Relaxed structures from a DFT study of one Co atom on free-standing monolayer h-BN with a four-atom hole (one N and its three neighbours)

They can include metastable forms and reference structures, such as a clean host or a free molecule. Learned potentials proposed many of the starting structures, and made any amorphous part.

A slab (B33CoN35, net moment 1 μB), relaxed in r2SCAN+rVV10:
69
Lattice="14.9964 0 0 -7.4982 12.9873 0 0 0 14" pbc="T T F"
N -1.222 2.298 6.607
N 2.58 0.035 6.79
B 12.51 2.892 6.846
B 0.025 2.844 6.949
N -2.496 4.352 6.921
N 5.019 0.03 6.985
B 6.281 0.742 7.036
B 3.773 0.776 6.98
N 11.295 2.145 6.977
B 10.043 2.877 7.022
N 0.012 4.325 7.037
N 10.018 4.333 7.017
B -1.247 5.056 6.994
B 11.251 5.075 6.984
N -3.763 6.528 7.019
N -1.26 6.507 7.041
B -2.513 7.242 7.026
N -2.528 8.692 7.028
B -3.784 9.428 7.021
N -1.271 10.846 7.036
N -3.789 10.878 6.991
B -5.073 11.613 6.987
B -2.518 11.577 6.994
N 7.528 0.013 7.053
B 8.801 0.723 7.067
B 11.379 0.687 7.062
N 3.789 2.198 7.099
N 6.283 2.182 7.081
N 8.787 2.168 7.063
B 5.038 2.908 7.125
B 7.538 2.895 7.089
N 7.523 4.34 7.121
B 1.253 5.048 7.135
B 8.77 5.061 7.082
N 8.753 6.511 7.106
B -0.013 7.224 7.099
B 9.982 7.262 7.065
N -0.023 8.669 7.101
N 9.956 8.722 7.068
B -1.272 9.401 7.053
B 1.228 9.384 7.149
B 8.696 9.469 7.128
N 1.227 10.827 7.122
N 8.662 10.933 7.08
B -0.011 11.558 7.066
Co 7.176 12.093 7.105
N 5.126 12.919 7.149
N 2.56 12.986 7.093
N 1.28 2.224 7.25
B 2.534 2.885 7.161
N 2.509 4.335 7.193
N 5.021 4.344 7.19
B 3.761 5.05 7.212
B 6.271 5.06 7.178
N 1.236 6.492 7.151
N 3.741 6.489 7.235
N 6.256 6.501 7.216
B 2.485 7.207 7.207
B 7.504 7.226 7.178
N 2.471 8.646 7.216
N 7.489 8.672 7.21
N 3.689 10.793 7.245
B 2.479 11.547 7.152
B 4.992 7.202 7.253
N 4.974 8.639 7.296
B 6.233 9.339 7.302
B 3.716 9.361 7.264
B 4.918 11.524 7.273
N 6.123 10.754 7.393

A slab (B33CoN35, net moment 1 μB), relaxed in r2SCAN+rVV10:
69
Lattice="14.9964 0 0 -7.4982 12.9873 0 0 0 14" pbc="T T F"
N -6.157 10.802 6.589
N 1.283 2.238 6.759
B 8.722 9.41 6.83
N 9.981 8.671 6.902
B -5.061 11.609 6.927
B -0.015 2.808 6.959
B 2.52 2.901 6.958
N -0.01 4.288 6.969
N 12.493 4.282 7.046
N 2.497 4.353 6.964
B -1.263 5.017 6.999
B 1.23 5.04 6.972
B 11.242 5.035 7.044
B 3.745 5.09 7.016
N -1.272 6.473 7.006
N 1.221 6.485 7.016
N 3.737 6.535 7.036
N 6.233 6.548 7.046
N 8.724 6.531 6.998
N 11.232 6.486 6.998
B -2.521 7.211 7.005
B -0.03 7.207 7.032
B 2.468 7.22 7.049
B 9.983 7.227 6.965
B 7.475 7.282 7.005
N -2.531 8.664 7.02
N 7.467 8.732 6.961
B -3.78 9.401 6.974
N -3.784 10.857 7.016
Co 14.018 0.187 7.095
B 3.728 0.774 7.138
N 13.761 2.054 7.052
N 3.76 2.205 7.079
B 12.51 2.817 7.107
B 4.999 2.931 7.105
N 9.977 4.346 7.085
N 4.993 4.373 7.062
N 7.482 4.367 7.101
B 6.238 5.103 7.071
B 8.73 5.087 7.063
B 4.989 7.283 7.052
N -0.041 8.654 7.082
N 2.454 8.658 7.107
N 4.989 8.734 7.081
B -1.287 9.385 7.078
B 1.205 9.38 7.132
B 3.703 9.382 7.141
B 6.246 9.535 7.05
N -1.296 10.833 7.129
N 6.214 10.991 7.143
B -2.538 11.57 7.113
N 2.529 0.019 7.226
N 4.971 0.027 7.17
N 7.452 0.018 7.214
B 8.695 0.744 7.237
B 6.216 0.754 7.19
N 6.234 2.198 7.169
N 8.72 2.188 7.198
N 11.217 2.17 7.195
B 7.48 2.923 7.157
B 9.972 2.907 7.16
N 1.187 10.826 7.201
N 3.655 10.808 7.241
B -0.053 11.557 7.187
N 9.93 0.01 7.288
B 11.166 0.75 7.299
B 2.428 11.547 7.256
B 4.902 11.506 7.277
N 4.837 12.934 7.411

A slab (B33CoN35, net moment 1 μB), relaxed in r2SCAN+rVV10:
69
Lattice="14.9964 0 0 -7.4982 12.9873 0 0 0 14" pbc="T T F"
N 1.227 2.288 6.602
N 12.422 0.025 6.79
B 2.492 2.882 6.843
B -0.019 2.834 6.946
N 2.501 4.342 6.916
N 7.474 0.003 7.05
N 9.983 0.02 6.982
B 8.721 0.732 7.033
B 11.229 0.766 6.979
N 3.707 2.135 6.974
B 4.958 2.867 7.019
N -0.007 4.316 7.034
N 4.984 4.323 7.013
B 1.252 5.047 6.99
B 3.751 5.065 6.979
N 1.265 6.497 7.036
N 3.768 6.518 7.013
B 2.519 7.232 7.02
N 2.534 8.683 7.021
B 1.277 9.392 7.047
B 3.789 9.418 7.016
N 1.276 10.836 7.031
N 3.794 10.868 6.986
B 2.524 11.567 6.989
B 5.078 11.603 6.984
B 3.622 0.676 7.061
B 6.2 0.713 7.064
N 6.214 2.158 7.06
N 8.719 2.172 7.078
N 11.213 2.188 7.098
B 7.464 2.885 7.087
B 9.964 2.898 7.124
N 7.479 4.33 7.119
B -1.247 5.038 7.133
B 6.232 5.05 7.079
N -1.231 6.482 7.148
N 6.249 6.501 7.103
B 0.019 7.214 7.095
B 5.02 7.252 7.061
N 0.029 8.659 7.098
N 5.046 8.712 7.063
B -1.222 9.375 7.148
B 6.306 9.459 7.126
N -1.221 10.817 7.12
N 6.34 10.923 7.077
B 0.016 11.549 7.063
Co 7.827 12.083 7.104
N -2.555 12.976 7.092
N -1.274 2.215 7.248
B 12.468 2.875 7.16
N 9.981 4.334 7.189
N 12.493 4.325 7.192
B 8.73 5.05 7.176
B 11.241 5.041 7.212
N -3.736 6.479 7.235
N 8.746 6.491 7.216
B -2.479 7.197 7.206
B 7.498 7.216 7.177
N -2.466 8.636 7.217
N 7.513 8.662 7.21
N -3.684 10.783 7.249
B -2.473 11.537 7.152
N -5.121 12.908 7.151
B 10.01 7.192 7.255
N -4.969 8.629 7.3
B 8.769 9.329 7.305
B -3.711 9.351 7.268
B -4.912 11.514 7.277
N -6.118 10.745 7.398

A slab (B33CoN35, net moment 1 μB), relaxed in r2SCAN+rVV10:
69
Lattice="14.9964 0 0 -7.4982 12.9873 0 0 0 14" pbc="T T F"
N 4.865 12.92 6.606
N 2.554 0.005 6.75
B 8.722 0.731 6.748
B 11.193 0.736 6.698
B 2.455 11.533 6.737
B 4.929 11.492 6.727
N 2.459 12.984 6.704
N 4.997 0.013 6.807
N 7.479 0.004 6.766
B 6.242 0.74 6.788
B 3.754 0.76 6.838
N 6.26 2.184 6.811
N 8.746 2.175 6.786
N 11.243 2.158 6.791
B 7.506 2.909 6.825
B 9.998 2.894 6.824
N 1.214 10.812 6.785
N 3.681 10.794 6.757
B -0.026 11.544 6.795
Co 14.05 0.177 6.892
N 13.787 2.044 6.919
N 3.786 2.19 6.9
B 12.536 2.804 6.872
B 5.025 2.917 6.876
N 10.003 4.332 6.897
N 12.519 4.269 6.934
N 5.019 4.359 6.922
N 7.508 4.353 6.883
B 11.268 5.022 6.938
B 6.264 5.089 6.915
B 8.756 5.073 6.922
N 6.259 6.534 6.942
B 2.495 7.207 6.938
B 5.015 7.269 6.938
N -0.014 8.641 6.902
N 2.48 8.644 6.882
N 5.016 8.719 6.911
B -1.261 9.372 6.903
B 1.231 9.366 6.854
B 3.729 9.369 6.851
B 6.272 9.519 6.94
N -1.27 10.82 6.85
N 6.242 10.976 6.852
B -2.512 11.556 6.865
B 0.011 2.796 7.014
B 2.546 2.887 7.02
N 0.016 4.275 7.012
N 2.523 4.339 7.017
B -1.238 5.005 6.982
B 1.256 5.026 7.01
B 3.771 5.076 6.968
N -3.738 6.472 6.985
N -1.246 6.46 6.976
N 1.247 6.472 6.969
N 3.763 6.521 6.952
N 8.75 6.517 6.988
B -2.495 7.198 6.977
B -0.004 7.193 6.951
B 10.009 7.214 7.02
B 7.502 7.267 6.982
N -2.505 8.651 6.961
N 7.493 8.717 7.027
B -3.754 9.388 7.008
N -3.758 10.843 6.963
N -4.989 8.658 7.082
B -5.035 11.595 7.051
N 1.308 2.224 7.211
B 8.748 9.396 7.157
N -6.13 10.789 7.394
